Relaxed crystal structures

NdDyTe2 (R3m), relaxed in r2SCAN+rVV10:
{"group": "R3m", "cell": {"a": 4.276, "c": 22.907}, "sites": [["Nd", "3a", 0, 0, 0], ["Dy", "3a", 0, 0, 0.1747], ["Te", "3a", 0, 0, 0.5825], ["Te", "3a", 0, 0, 0.7585]]}

NdDyTe2 (R-3m), relaxed in r2SCAN+rVV10:
{"group": "R-3m", "cell": {"a": 4.372, "c": 21.784}, "sites": [["Nd", "3a", 0, 0, 0], ["Dy", "3b", 0, 0, 0.5], ["Te", "6c", 0, 0, 0.2458]]}

NdDyTe2 (P63mc), relaxed in r2SCAN+rVV10:
{"group": "P6_3mc", "cell": {"a": 4.319, "c": 14.952}, "sites": [["Nd", "2b", "1/3", "2/3", 0.1263], ["Dy", "2b", "1/3", "2/3", 0.3903], ["Te", "2a", 0, 0, 0.0018], ["Te", "2b", "1/3", "2/3", 0.7642]]}

Zr2GeTe (P63/mmc), relaxed in PBEsol:
{"group": "P6_3/mmc", "cell": {"a": 3.901, "c": 13.283}, "sites": [["Zr", "4f", "1/3", "2/3", 0.106], ["Ge", "2a", 0, 0, 0], ["Te", "2d", "1/3", "2/3", 0.75]]}
